Relaxed structures from a DFT study of an adlayer of CH3C on Si-terminated CoSi2(111)

They can include metastable forms and reference structures, such as a clean host or a free molecule. Learned potentials proposed many of the starting structures, and made any amorphous part.

A slab (C6Co36H9Si72), relaxed in rev-vdW-DF2 with the first 54 atoms held:
123
Lattice="11.3475 0 0 -5.6737 9.8272 0 0 0 27.5" pbc="T T F"
Si 0 2.184 6
Si 3.783 2.184 6
Si 7.565 2.184 6
Si -1.891 5.46 6
Si 1.891 5.46 6
Si 5.674 5.46 6
Si -3.782 8.735 6
Si 0 8.735 6
Si 3.783 8.735 6
Co 1.891 1.092 6.772
Co 5.674 1.092 6.772
Co 9.456 1.092 6.772
Co 0 4.368 6.772
Co 3.783 4.368 6.772
Co 7.565 4.368 6.772
Co -1.891 7.643 6.772
Co 1.891 7.643 6.772
Co 5.674 7.643 6.772
Si 0 0 7.544
Si 3.783 0 7.544
Si 7.565 0 7.544
Si -1.891 3.276 7.544
Si 1.891 3.276 7.544
Si 5.674 3.276 7.544
Si -3.783 6.552 7.544
Si 0 6.552 7.544
Si 3.783 6.552 7.544
Si 1.891 1.092 9.088
Si 5.674 1.092 9.088
Si 9.456 1.092 9.088
Si 0 4.368 9.088
Si 3.783 4.368 9.088
Si 7.565 4.368 9.088
Si -1.891 7.643 9.088
Si 1.891 7.643 9.088
Si 5.674 7.643 9.088
Co 0 0 9.861
Co 3.783 0 9.861
Co 7.565 0 9.861
Co -1.891 3.276 9.861
Co 1.891 3.276 9.861
Co 5.674 3.276 9.861
Co -3.783 6.552 9.861
Co 0 6.552 9.861
Co 3.783 6.552 9.861
Si 0 2.184 10.633
Si 3.783 2.184 10.633
Si 7.565 2.184 10.633
Si -1.891 5.46 10.633
Si 1.891 5.46 10.633
Si 5.674 5.46 10.633
Si -3.782 8.735 10.633
Si 0 8.735 10.633
Si 3.783 8.735 10.633
Si -1.876 3.263 12.181
Si 1.899 3.307 12.187
Si 5.677 3.257 12.172
Si -3.765 6.527 12.19
Si 0.041 6.541 12.201
Si 3.809 6.53 12.178
Si -1.868 9.819 12.192
Si 1.905 9.801 12.181
Si 5.682 9.808 12.188
Co 0.016 2.185 12.924
Co 3.769 2.199 12.913
Co 7.569 2.172 12.919
Co -1.864 5.445 12.938
Co -3.764 8.719 12.928
Co 5.687 5.426 12.956
Co 1.938 5.48 13.017
Co 0.023 8.725 12.963
Co 3.782 8.704 12.957
Si 1.891 1.082 13.692
Si 5.665 1.098 13.69
Si 9.467 1.085 13.675
Si 7.596 4.346 13.712
Si 0.025 4.372 13.724
Si -1.87 7.631 13.715
Si 5.685 7.621 13.686
Si 3.813 4.353 13.782
Si 1.895 7.661 13.804
Si 7.564 2.147 15.184
Si -0.003 2.184 15.224
Si 3.732 2.175 15.185
Si 5.738 5.412 15.242
Si -3.791 8.71 15.23
Si -1.885 5.429 15.25
Si 2.01 5.468 15.329
Si 3.804 8.711 15.255
Si 0.033 8.77 15.289
Co 1.868 1.088 16.003
Co 5.546 1.137 15.996
Co 9.46 1.079 15.965
Co 7.582 4.287 16.039
Co 0.073 4.402 16.034
Co -1.87 7.628 16.022
Co 5.686 7.598 15.976
Co 3.942 4.244 16.29
Co 1.898 7.74 16.293
Si -1.972 9.79 16.621
Si 1.871 3.232 16.698
Si -1.82 3.266 16.663
Si -3.756 6.518 16.668
Si -0.035 6.548 16.701
Si 5.671 9.808 16.661
Si 7.554 0.207 16.85
Si 3.898 6.502 16.801
Si 6.216 3.045 17.362
C 6.346 1.233 17.877
C 4.636 3.904 17.922
C 2.659 7.326 17.882
H -0.189 9.425 19.033
C 5.677 0.682 19.122
H 4.702 1.159 19.32
C 4.253 4.19 19.327
C 2.517 7.623 19.318
H 3.204 4.51 19.432
H 1.531 8.036 19.582
H 3.282 8.378 19.593
H 4.9 5.001 19.717
H 2.722 6.741 19.948
H 6.311 0.832 20.014
H 4.434 3.322 19.986

A slab (C6Co36H9Si72), relaxed in rev-vdW-DF2 with the first 54 atoms held:
123
Lattice="11.3475 0 0 -5.6737 9.8272 0 0 0 27.5" pbc="T T F"
Si 0 2.184 6
Si 3.783 2.184 6
Si 7.565 2.184 6
Si -1.891 5.46 6
Si 1.891 5.46 6
Si 5.674 5.46 6
Si -3.782 8.735 6
Si 0 8.735 6
Si 3.783 8.735 6
Co 1.891 1.092 6.772
Co 5.674 1.092 6.772
Co 9.456 1.092 6.772
Co 0 4.368 6.772
Co 3.783 4.368 6.772
Co 7.565 4.368 6.772
Co -1.891 7.643 6.772
Co 1.891 7.643 6.772
Co 5.674 7.643 6.772
Si 0 0 7.544
Si 3.783 0 7.544
Si 7.565 0 7.544
Si -1.891 3.276 7.544
Si 1.891 3.276 7.544
Si 5.674 3.276 7.544
Si -3.783 6.552 7.544
Si 0 6.552 7.544
Si 3.783 6.552 7.544
Si 1.891 1.092 9.088
Si 5.674 1.092 9.088
Si 9.456 1.092 9.088
Si 0 4.368 9.088
Si 3.783 4.368 9.088
Si 7.565 4.368 9.088
Si -1.891 7.643 9.088
Si 1.891 7.643 9.088
Si 5.674 7.643 9.088
Co 0 0 9.861
Co 3.783 0 9.861
Co 7.565 0 9.861
Co -1.891 3.276 9.861
Co 1.891 3.276 9.861
Co 5.674 3.276 9.861
Co -3.783 6.552 9.861
Co 0 6.552 9.861
Co 3.783 6.552 9.861
Si 0 2.184 10.633
Si 3.783 2.184 10.633
Si 7.565 2.184 10.633
Si -1.891 5.46 10.633
Si 1.891 5.46 10.633
Si 5.674 5.46 10.633
Si -3.782 8.735 10.633
Si 0 8.735 10.633
Si 3.783 8.735 10.633
Si 3.807 0.03 12.193
Si -1.875 3.251 12.192
Si 1.921 3.26 12.185
Si 5.697 3.259 12.187
Si -3.76 6.537 12.187
Si 0.037 6.547 12.197
Si 3.8 6.527 12.18
Si -5.647 9.813 12.18
Si 1.911 9.812 12.174
Co 0.024 2.165 12.936
Co -1.87 5.444 12.929
Co 5.69 5.442 12.938
Co -3.749 8.735 12.921
Co 3.801 8.721 12.92
Co 0.008 8.758 12.93
Co 3.815 2.208 13.009
Co 7.576 2.153 12.958
Co 1.925 5.43 12.967
Si 1.91 1.09 13.718
Si 9.472 1.066 13.71
Si 0.018 4.349 13.703
Si 7.579 4.35 13.704
Si -1.869 7.638 13.7
Si 1.896 7.637 13.686
Si 5.696 7.637 13.683
Si 5.69 1.087 13.789
Si 3.812 4.386 13.799
Si -0.026 2.138 15.233
Si -1.879 5.437 15.234
Si 5.706 5.465 15.242
Si -3.766 8.738 15.22
Si 0.007 8.745 15.229
Si 3.799 8.689 15.185
Si 3.827 2.207 15.321
Si 7.594 2.154 15.261
Si 1.928 5.447 15.271
Co 9.459 1.019 16.032
Co 1.922 1.12 16.027
Co 0.034 4.328 16.008
Co 7.586 4.361 16.005
Co -1.884 7.648 16.009
Co 1.817 7.628 15.985
Co 5.707 7.637 15.979
Co 5.745 1.061 16.268
Co 3.833 4.469 16.306
Si -0.05 6.507 16.607
Si 9.471 3.245 16.655
Si 5.767 3.306 16.709
Si -3.755 6.562 16.686
Si -5.627 9.809 16.652
Si -1.928 9.797 16.692
Si 1.804 3.223 16.857
Si 3.834 6.755 16.888
Si 2.421 9.541 17.299
C 6.555 0.629 17.841
C 3.12 4.021 17.889
C 2.582 7.759 17.882
H 1.625 6.175 19.033
C 1.888 7.243 19.126
C 6.275 1.009 19.25
C 3.453 4.024 19.326
H 0.948 7.783 19.331
H 5.207 1.213 19.431
H 6.821 1.954 19.459
H 3.753 2.994 19.605
H 4.284 4.701 19.582
H 6.638 0.272 19.987
H 2.578 4.26 19.955
H 2.535 7.347 20.015

A slab (C8Co36H12Si72), relaxed in rev-vdW-DF2 with the first 54 atoms held:
128
Lattice="11.3475 0 0 -5.6737 9.8272 0 0 0 27.5" pbc="T T F"
Si 0 2.184 6
Si 3.783 2.184 6
Si 7.565 2.184 6
Si -1.891 5.46 6
Si 1.891 5.46 6
Si 5.674 5.46 6
Si -3.782 8.735 6
Si 0 8.735 6
Si 3.783 8.735 6
Co 1.891 1.092 6.772
Co 5.674 1.092 6.772
Co 9.456 1.092 6.772
Co 0 4.368 6.772
Co 3.783 4.368 6.772
Co 7.565 4.368 6.772
Co -1.891 7.643 6.772
Co 1.891 7.643 6.772
Co 5.674 7.643 6.772
Si 0 0 7.544
Si 3.783 0 7.544
Si 7.565 0 7.544
Si -1.891 3.276 7.544
Si 1.891 3.276 7.544
Si 5.674 3.276 7.544
Si -3.783 6.552 7.544
Si 0 6.552 7.544
Si 3.783 6.552 7.544
Si 1.891 1.092 9.088
Si 5.674 1.092 9.088
Si 9.456 1.092 9.088
Si 0 4.368 9.088
Si 3.783 4.368 9.088
Si 7.565 4.368 9.088
Si -1.891 7.643 9.088
Si 1.891 7.643 9.088
Si 5.674 7.643 9.088
Co 0 0 9.861
Co 3.783 0 9.861
Co 7.565 0 9.861
Co -1.891 3.276 9.861
Co 1.891 3.276 9.861
Co 5.674 3.276 9.861
Co -3.783 6.552 9.861
Co 0 6.552 9.861
Co 3.783 6.552 9.861
Si 0 2.184 10.633
Si 3.783 2.184 10.633
Si 7.565 2.184 10.633
Si -1.891 5.46 10.633
Si 1.891 5.46 10.633
Si 5.674 5.46 10.633
Si -3.782 8.735 10.633
Si 0 8.735 10.633
Si 3.783 8.735 10.633
Si 3.795 0.007 12.192
Si 7.585 0.004 12.163
Si 1.897 3.236 12.188
Si -1.885 3.275 12.182
Si 5.697 3.267 12.174
Si 3.786 6.539 12.164
Si -3.778 6.554 12.177
Si 0.04 6.561 12.171
Si 5.654 9.804 12.196
Co 1.913 5.417 12.929
Co -1.849 5.486 12.922
Co 0.039 8.752 12.926
Co -0.018 2.165 12.965
Co 3.807 2.191 12.968
Co 7.582 2.171 12.979
Co 5.664 5.455 12.953
Co -3.788 8.737 12.957
Co 3.748 8.697 12.989
Si 7.58 4.386 13.639
Si 1.897 1.09 13.713
Si 5.702 1.108 13.744
Si 9.456 1.077 13.743
Si -0.005 4.349 13.714
Si 5.702 7.63 13.714
Si -1.886 7.674 13.694
Si 3.8 4.361 13.753
Si 1.85 7.579 13.763
Si 1.921 5.365 15.191
Si 5.671 5.433 15.237
Si -1.926 5.52 15.173
Si 3.901 8.734 15.204
Si -0.039 8.826 15.175
Si -0.047 2.186 15.282
Si 3.836 2.224 15.273
Si 7.606 2.191 15.302
Si -3.77 8.71 15.306
Co 7.58 4.374 15.904
Co 1.895 1.134 16.008
Co -1.797 7.739 16.029
Co 9.392 1.04 16.125
Co 5.76 1.123 16.092
Co -0.012 4.454 16.06
Co 5.654 7.588 16.057
Co 3.738 4.446 16.226
Co 1.047 7.158 16.227
Si 3.787 0.126 16.647
Si -1.879 3.347 16.629
Si 0.052 0.015 16.705
Si 1.812 3.255 16.709
Si 5.751 3.341 16.747
Si -3.743 6.489 16.828
Si 3.596 6.675 16.794
Si 2.104 9.097 16.792
C 7.534 1.041 17.124
Si -0.674 6.186 17.343
C 4.468 4.044 17.838
C 2.323 7.585 17.817
C -2.274 6.973 17.905
C 7.555 1.551 18.564
H 7.587 2.654 18.619
H 6.652 1.217 19.105
H 8.441 1.178 19.104
H -3.234 8.544 19.069
C -2.42 7.804 19.162
C 4.199 4.11 19.284
C 1.985 7.369 19.274
H -1.496 8.354 19.409
H 3.195 4.494 19.528
H 1.767 6.311 19.499
H 1.106 7.961 19.579
H 4.322 3.112 19.742
H 4.951 4.761 19.772
H 2.827 7.678 19.92
H -2.663 7.162 20.027

A slab (C8Co36H12Si72), relaxed in rev-vdW-DF2 with the first 54 atoms held:
128
Lattice="11.3475 0 0 -5.6737 9.8272 0 0 0 27.5" pbc="T T F"
Si 0 2.184 6
Si 3.783 2.184 6
Si 7.565 2.184 6
Si -1.891 5.46 6
Si 1.891 5.46 6
Si 5.674 5.46 6
Si -3.782 8.735 6
Si 0 8.735 6
Si 3.783 8.735 6
Co 1.891 1.092 6.772
Co 5.674 1.092 6.772
Co 9.456 1.092 6.772
Co 0 4.368 6.772
Co 3.783 4.368 6.772
Co 7.565 4.368 6.772
Co -1.891 7.643 6.772
Co 1.891 7.643 6.772
Co 5.674 7.643 6.772
Si 0 0 7.544
Si 3.783 0 7.544
Si 7.565 0 7.544
Si -1.891 3.276 7.544
Si 1.891 3.276 7.544
Si 5.674 3.276 7.544
Si -3.783 6.552 7.544
Si 0 6.552 7.544
Si 3.783 6.552 7.544
Si 1.891 1.092 9.088
Si 5.674 1.092 9.088
Si 9.456 1.092 9.088
Si 0 4.368 9.088
Si 3.783 4.368 9.088
Si 7.565 4.368 9.088
Si -1.891 7.643 9.088
Si 1.891 7.643 9.088
Si 5.674 7.643 9.088
Co 0 0 9.861
Co 3.783 0 9.861
Co 7.565 0 9.861
Co -1.891 3.276 9.861
Co 1.891 3.276 9.861
Co 5.674 3.276 9.861
Co -3.783 6.552 9.861
Co 0 6.552 9.861
Co 3.783 6.552 9.861
Si 0 2.184 10.633
Si 3.783 2.184 10.633
Si 7.565 2.184 10.633
Si -1.891 5.46 10.633
Si 1.891 5.46 10.633
Si 5.674 5.46 10.633
Si -3.782 8.735 10.633
Si 0 8.735 10.633
Si 3.783 8.735 10.633
Si 1.928 3.272 12.194
Si 5.694 3.253 12.181
Si 9.464 3.259 12.186
Si -3.762 6.538 12.174
Si 3.799 6.53 12.174
Si 0.014 6.575 12.189
Si -5.651 9.799 12.191
Si -1.846 9.815 12.21
Si 1.901 9.803 12.174
Co 7.561 2.144 12.947
Co 0.025 2.171 12.916
Co 5.688 5.443 12.924
Co -1.872 5.465 12.926
Co 1.892 5.473 12.924
Co 3.78 8.71 12.923
Co 3.813 2.185 12.982
Co -3.753 8.712 12.954
Co 0.045 8.735 13.03
Si 1.915 1.077 13.704
Si 9.468 1.069 13.673
Si 0.005 4.36 13.689
Si 3.789 4.38 13.718
Si 7.58 4.355 13.66
Si -1.869 7.637 13.748
Si 5.688 7.627 13.699
Si 5.678 1.091 13.801
Si 1.931 7.624 13.795
Si 7.585 2.148 15.242
Si 0.001 2.177 15.21
Si -1.88 5.442 15.228
Si 1.876 5.442 15.207
Si 5.696 5.454 15.196
Si 3.844 8.701 15.203
Si 3.847 2.228 15.316
Si -3.774 8.672 15.273
Si 0.126 8.702 15.341
Co 7.573 4.346 15.931
Co 1.93 1.081 16.002
Co 9.462 1.056 15.961
Co -0.004 4.363 15.992
Co 3.725 4.443 16.047
Co 5.648 7.644 16.032
Co -1.835 7.633 16.074
Co 5.695 1.114 16.285
Co 2.179 7.463 16.34
Si 0.021 0.048 16.612
Si 1.841 3.249 16.621
Si 9.457 3.252 16.641
Si 0.033 6.509 16.712
Si -1.931 9.8 16.688
Si 5.729 3.388 16.834
Si 7.608 6.466 16.833
Si 2.04 9.737 16.812
Si 4.557 6.165 17.667
C 6.455 0.719 17.881
C 4.517 4.299 17.919
C 6.182 7.087 17.899
C 2.905 7.053 17.962
H 3.584 2.62 18.944
H -4.088 8.68 18.921
C 3.821 3.686 19.118
C 6.422 7.981 19.099
C 6.287 0.956 19.326
C 2.38 7.277 19.342
H 2.866 4.187 19.352
H 1.355 7.678 19.362
H 5.536 8.591 19.352
H 5.29 1.331 19.596
H 7.031 1.715 19.644
H 6.509 0.05 19.917
H 2.401 6.34 19.931
H 3.043 7.978 19.888
H 4.456 3.741 20.021
H 6.681 7.384 19.991

A slab (C8Co36H12Si72), relaxed in rev-vdW-DF2 with the first 54 atoms held:
128
Lattice="11.3475 0 0 -5.6737 9.8272 0 0 0 27.5" pbc="T T F"
Si 0 2.184 6
Si 3.783 2.184 6
Si 7.565 2.184 6
Si -1.891 5.46 6
Si 1.891 5.46 6
Si 5.674 5.46 6
Si -3.782 8.735 6
Si 0 8.735 6
Si 3.783 8.735 6
Co 1.891 1.092 6.772
Co 5.674 1.092 6.772
Co 9.456 1.092 6.772
Co 0 4.368 6.772
Co 3.783 4.368 6.772
Co 7.565 4.368 6.772
Co -1.891 7.643 6.772
Co 1.891 7.643 6.772
Co 5.674 7.643 6.772
Si 0 0 7.544
Si 3.783 0 7.544
Si 7.565 0 7.544
Si -1.891 3.276 7.544
Si 1.891 3.276 7.544
Si 5.674 3.276 7.544
Si -3.783 6.552 7.544
Si 0 6.552 7.544
Si 3.783 6.552 7.544
Si 1.891 1.092 9.088
Si 5.674 1.092 9.088
Si 9.456 1.092 9.088
Si 0 4.368 9.088
Si 3.783 4.368 9.088
Si 7.565 4.368 9.088
Si -1.891 7.643 9.088
Si 1.891 7.643 9.088
Si 5.674 7.643 9.088
Co 0 0 9.861
Co 3.783 0 9.861
Co 7.565 0 9.861
Co -1.891 3.276 9.861
Co 1.891 3.276 9.861
Co 5.674 3.276 9.861
Co -3.783 6.552 9.861
Co 0 6.552 9.861
Co 3.783 6.552 9.861
Si 0 2.184 10.633
Si 3.783 2.184 10.633
Si 7.565 2.184 10.633
Si -1.891 5.46 10.633
Si 1.891 5.46 10.633
Si 5.674 5.46 10.633
Si -3.782 8.735 10.633
Si 0 8.735 10.633
Si 3.783 8.735 10.633
Si 3.793 0.016 12.197
Si 1.908 3.233 12.188
Si 5.702 3.261 12.187
Si 9.456 3.256 12.189
Si -3.778 6.549 12.187
Si 0.031 6.55 12.184
Si 3.797 6.542 12.178
Si -5.66 9.812 12.171
Si 1.907 9.823 12.181
Co -0.007 2.152 12.947
Co 1.919 5.416 12.917
Co 5.673 5.447 12.95
Co -1.867 5.467 12.908
Co -3.774 8.739 12.949
Co 0.005 8.745 12.925
Co 3.803 8.731 12.943
Co 3.818 2.193 12.984
Co 7.574 2.158 13.004
Si 1.902 1.099 13.716
Si 0.011 4.354 13.682
Si 7.581 4.375 13.671
Si 1.894 7.625 13.65
Si 5.691 7.632 13.723
Si -1.877 7.662 13.707
Si 5.699 1.08 13.784
Si 9.46 1.068 13.767
Si 3.796 4.369 13.773
Si -0.037 2.174 15.234
Si 1.916 5.422 15.218
Si -1.895 5.482 15.183
Si 5.681 5.457 15.24
Si 3.809 8.693 15.184
Si -3.807 8.762 15.249
Si 0.013 8.761 15.243
Si 3.837 2.198 15.29
Si 7.624 2.172 15.342
Co 1.804 7.566 15.916
Co 1.9 1.123 16.02
Co 0 4.371 15.986
Co 7.577 4.386 15.955
Co -1.907 7.686 16.018
Co 5.746 1.129 16.138
Co 9.456 1.065 16.145
Co 5.664 7.596 16.148
Co 3.742 4.426 16.255
Si -1.865 3.343 16.637
Si -0.078 6.528 16.591
Si 3.792 0.04 16.67
Si 1.818 3.261 16.673
Si 5.745 3.34 16.747
Si -3.711 6.517 16.674
Si 3.721 6.625 16.832
Si 0.046 0.124 16.868
Si 2.447 9.261 17.127
C 7.463 1.104 17.241
C 5.652 8.332 17.788
C 4.446 3.97 17.86
C 2.598 7.623 17.936
C 7.5 1.75 18.627
H 7.486 2.854 18.594
H 1.612 6.096 19.138
H 6.615 1.429 19.203
H 8.405 1.462 19.19
C 1.894 7.162 19.19
C 5.711 7.987 19.222
C 4.113 3.895 19.292
H 5.537 6.915 19.417
H 0.972 7.734 19.393
H 3.954 2.83 19.557
H 3.204 4.452 19.568
H -4.621 8.238 19.589
H 5.007 8.587 19.823
H 4.957 4.237 19.921
H 2.555 7.283 20.068

A slab (C8Co36H12Si72), relaxed in rev-vdW-DF2 with the first 54 atoms held:
128
Lattice="11.3475 0 0 -5.6737 9.8272 0 0 0 27.5" pbc="T T F"
Si 0 2.184 6
Si 3.783 2.184 6
Si 7.565 2.184 6
Si -1.891 5.46 6
Si 1.891 5.46 6
Si 5.674 5.46 6
Si -3.782 8.735 6
Si 0 8.735 6
Si 3.783 8.735 6
Co 1.891 1.092 6.772
Co 5.674 1.092 6.772
Co 9.456 1.092 6.772
Co 0 4.368 6.772
Co 3.783 4.368 6.772
Co 7.565 4.368 6.772
Co -1.891 7.643 6.772
Co 1.891 7.643 6.772
Co 5.674 7.643 6.772
Si 0 0 7.544
Si 3.783 0 7.544
Si 7.565 0 7.544
Si -1.891 3.276 7.544
Si 1.891 3.276 7.544
Si 5.674 3.276 7.544
Si -3.783 6.552 7.544
Si 0 6.552 7.544
Si 3.783 6.552 7.544
Si 1.891 1.092 9.088
Si 5.674 1.092 9.088
Si 9.456 1.092 9.088
Si 0 4.368 9.088
Si 3.783 4.368 9.088
Si 7.565 4.368 9.088
Si -1.891 7.643 9.088
Si 1.891 7.643 9.088
Si 5.674 7.643 9.088
Co 0 0 9.861
Co 3.783 0 9.861
Co 7.565 0 9.861
Co -1.891 3.276 9.861
Co 1.891 3.276 9.861
Co 5.674 3.276 9.861
Co -3.783 6.552 9.861
Co 0 6.552 9.861
Co 3.783 6.552 9.861
Si 0 2.184 10.633
Si 3.783 2.184 10.633
Si 7.565 2.184 10.633
Si -1.891 5.46 10.633
Si 1.891 5.46 10.633
Si 5.674 5.46 10.633
Si -3.782 8.735 10.633
Si 0 8.735 10.633
Si 3.783 8.735 10.633
Si 3.801 0.015 12.189
Si 1.9 3.23 12.184
Si -1.889 3.277 12.197
Si 5.697 3.253 12.179
Si -3.771 6.549 12.186
Si 3.788 6.541 12.17
Si 0.026 6.552 12.175
Si -5.662 9.813 12.181
Si 1.882 9.825 12.183
Co 1.913 5.415 12.908
Co 5.67 5.441 12.932
Co -1.865 5.487 12.945
Co -3.761 8.742 12.939
Co 3.782 8.733 12.929
Co -0.011 2.154 12.954
Co 3.814 2.187 12.976
Co 7.572 2.169 12.995
Co -0.009 8.736 12.955
Si 1.904 1.093 13.717
Si 0.015 4.354 13.685
Si 7.58 4.378 13.673
Si 1.885 7.611 13.661
Si 5.691 7.64 13.659
Si 5.701 1.077 13.786
Si 9.449 1.073 13.764
Si 3.796 4.364 13.754
Si -1.887 7.668 13.769
Si 1.95 5.4 15.197
Si 5.666 5.448 15.208
Si -1.869 5.516 15.231
Si 3.77 8.69 15.174
Si -0.034 2.144 15.257
Si 3.839 2.208 15.272
Si 7.607 2.183 15.339
Si 0.001 8.733 15.271
Si -3.779 8.752 15.257
Co 1.776 7.524 15.935
Co 5.665 7.645 15.942
Co 1.912 1.117 16.019
Co 0.018 4.367 15.981
Co 7.592 4.402 15.959
Co 5.739 1.119 16.128
Co 9.426 1.075 16.138
Co 3.755 4.421 16.235
Co -1.945 7.696 16.232
Si -1.854 3.342 16.623
Si 3.798 0.119 16.72
Si 1.828 3.253 16.68
Si 5.75 3.34 16.731
Si 7.475 6.54 16.654
Si -5.656 9.825 16.688
Si -0.002 6.471 16.774
Si 3.802 6.664 16.793
Si 2.429 9.241 17.112
C 7.483 1.097 17.232
C 4.468 4.023 17.845
C -1.298 7.219 17.841
C 2.668 7.616 17.925
C 7.509 1.736 18.621
H 7.488 2.841 18.593
H 6.624 1.408 19.195
H 8.415 1.452 19.184
H 1.692 6.126 19.194
C 2.083 7.158 19.239
C 4.199 4.039 19.292
C -1.699 7.251 19.258
H -2.585 7.879 19.442
H 3.189 4.398 19.548
H -1.933 6.218 19.583
H 1.261 7.808 19.58
H 4.337 3.027 19.716
H 4.939 4.686 19.803
H -0.872 7.588 19.909
H 2.86 7.181 20.023

A slab (C10Co36H15Si72), relaxed in rev-vdW-DF2 with the first 54 atoms held:
133
Lattice="11.3475 0 0 -5.6737 9.8272 0 0 0 27.5" pbc="T T F"
Si 0 2.184 6
Si 3.783 2.184 6
Si 7.565 2.184 6
Si -1.891 5.46 6
Si 1.891 5.46 6
Si 5.674 5.46 6
Si -3.782 8.735 6
Si 0 8.735 6
Si 3.783 8.735 6
Co 1.891 1.092 6.772
Co 5.674 1.092 6.772
Co 9.456 1.092 6.772
Co 0 4.368 6.772
Co 3.783 4.368 6.772
Co 7.565 4.368 6.772
Co -1.891 7.643 6.772
Co 1.891 7.643 6.772
Co 5.674 7.643 6.772
Si 0 0 7.544
Si 3.783 0 7.544
Si 7.565 0 7.544
Si -1.891 3.276 7.544
Si 1.891 3.276 7.544
Si 5.674 3.276 7.544
Si -3.783 6.552 7.544
Si 0 6.552 7.544
Si 3.783 6.552 7.544
Si 1.891 1.092 9.088
Si 5.674 1.092 9.088
Si 9.456 1.092 9.088
Si 0 4.368 9.088
Si 3.783 4.368 9.088
Si 7.565 4.368 9.088
Si -1.891 7.643 9.088
Si 1.891 7.643 9.088
Si 5.674 7.643 9.088
Co 0 0 9.861
Co 3.783 0 9.861
Co 7.565 0 9.861
Co -1.891 3.276 9.861
Co 1.891 3.276 9.861
Co 5.674 3.276 9.861
Co -3.783 6.552 9.861
Co 0 6.552 9.861
Co 3.783 6.552 9.861
Si 0 2.184 10.633
Si 3.783 2.184 10.633
Si 7.565 2.184 10.633
Si -1.891 5.46 10.633
Si 1.891 5.46 10.633
Si 5.674 5.46 10.633
Si -3.782 8.735 10.633
Si 0 8.735 10.633
Si 3.783 8.735 10.633
Si 7.574 0.01 12.154
Si 1.904 3.247 12.196
Si -1.884 3.263 12.175
Si 5.693 3.262 12.172
Si 0.023 6.542 12.165
Si -3.782 6.551 12.175
Si 3.796 6.55 12.15
Si -1.872 9.819 12.199
Si 5.667 9.814 12.195
Co 1.922 5.444 12.927
Co -1.863 5.468 12.932
Co 5.653 5.459 12.95
Co 0.035 8.722 12.948
Co -0.012 2.172 12.973
Co 3.816 2.181 12.968
Co 7.577 2.169 12.987
Co -3.782 8.728 12.968
Co 3.753 8.719 12.973
Si 7.566 4.383 13.619
Si 1.9 1.089 13.71
Si 5.701 1.072 13.745
Si 0.01 4.359 13.716
Si 3.787 4.357 13.748
Si -1.893 7.65 13.716
Si 1.875 7.596 13.699
Si 5.685 7.638 13.709
Si 9.457 1.091 13.752
Si 1.891 5.45 15.206
Si 5.654 5.445 15.228
Si -1.925 5.47 15.186
Si -0.024 8.7 15.204
Si 3.843 8.768 15.195
Si -0.066 2.203 15.295
Si 3.865 2.181 15.26
Si 7.582 2.19 15.298
Si -3.778 8.688 15.307
Co 7.549 4.373 15.874
Co 1.906 1.114 16.004
Co 0.042 4.449 16.05
Co 5.591 7.607 16.047
Co 5.795 1.027 16.103
Co 9.377 1.086 16.149
Co -1.82 7.649 16.071
Co 3.74 4.464 16.208
Co 0.827 7.007 16.506
Si 3.785 0.06 16.645
Si 1.867 3.249 16.617
Si 0.027 0.023 16.681
Si 5.733 3.288 16.701
Si -1.936 3.366 16.74
Si 2.007 9.108 16.709
Si 7.503 6.48 16.798
Si 3.567 6.698 16.785
C 7.557 1.046 17.162
Si -0.887 6.085 17.659
C 4.51 4.053 17.811
C 2.228 7.598 17.781
C -0.833 4.234 17.941
C -2.481 7.035 17.943
C 7.543 1.573 18.59
H 7.553 2.679 18.63
H -3.516 8.68 18.934
H 0.051 2.523 18.964
H 6.637 1.239 19.125
H 8.427 1.223 19.148
C -0.191 3.585 19.148
C -2.717 7.942 19.131
C 4.321 4.244 19.258
C 2.084 7.556 19.289
H 0.743 4.093 19.45
H -1.809 8.502 19.414
H 3.327 4.638 19.524
H 5.082 4.96 19.63
H 1.198 8.122 19.623
H 1.974 6.525 19.663
H 4.495 3.303 19.811
H 2.967 7.998 19.786
H -0.876 3.619 20.015
H -3.03 7.354 20.013
